Relaxed structures from a DFT study of a free-standing 0.59 nm thick (101) film of MoSi2 (I4/mmm); 6 atomic layers, both faces Si-terminated and cut 0.99 Å above the next Mo layer, with 7.4 H atoms/nm² adsorbed in an ordered layer on the top face

They can include metastable forms, forms that only their symmetry keeps from distorting, and reference structures, such as a clean host or a free molecule. Many lattices were held, and may come from another functional.

A film (1 H, 2 Mo and 4 Si atoms), relaxed in PBEsol:
7
Lattice="3.2033 0 0 1.6017 4.2253 0 0 0 20" pbc="T T F"
Si 1.588 2.932 7.605
Mo 3.189 1.158 8.526
Si 3.189 3.628 9.402
Si 1.587 1.809 10.37
Mo 3.189 0.028 11.438
Si 3.188 2.431 12.267
H 1.587 0.508 12.384

A film (1 H, 2 Mo and 4 Si atoms), relaxed in PBEsol:
7
Lattice="3.2033 0 0 1.6017 4.2253 0 0 0 20" pbc="T T F"
Si 1.588 3.128 7.738
Mo 3.19 1.35 8.655
Si 3.19 3.826 9.54
Si 1.588 2.004 10.517
Mo 3.19 0.267 11.527
Si 3.19 2.743 12.297
H 3.19 1.291 13.141

A film (1 H, 2 Mo and 4 Si atoms), relaxed in r2SCAN:
7
Lattice="3.2033 0 0 1.6017 4.2253 0 0 0 20" pbc="T T F"
Si 1.588 3.129 7.733
Mo 3.19 1.351 8.645
Si 3.19 3.822 9.538
Si 1.588 2 10.515
Mo 3.19 0.25 11.528
Si 3.19 2.725 12.298
H 3.19 1.329 13.158

A film (1 H, 2 Mo and 4 Si atoms), relaxed in PBEsol:
7
Lattice="3.2033 0 0 1.6017 4.2253 0 0 0 20" pbc="T T F"
Si 1.606 2.808 7.482
Mo 3.208 1.023 8.389
Si 3.208 3.488 9.289
Si 1.606 1.647 10.239
Mo 1.606 4.103 11.3
Si 3.208 2.315 12.059
H 1.606 3.096 12.841

A film (1 H, 2 Mo and 4 Si atoms), relaxed in r2SCAN:
7
Lattice="3.2033 0 0 1.6017 4.2253 0 0 0 20" pbc="T T F"
Si 1.606 2.817 7.483
Mo 3.208 1.034 8.383
Si 3.208 3.494 9.288
Si 1.606 1.648 10.237
Mo 1.606 4.099 11.306
Si 3.208 2.315 12.06
H 1.606 3.073 12.84
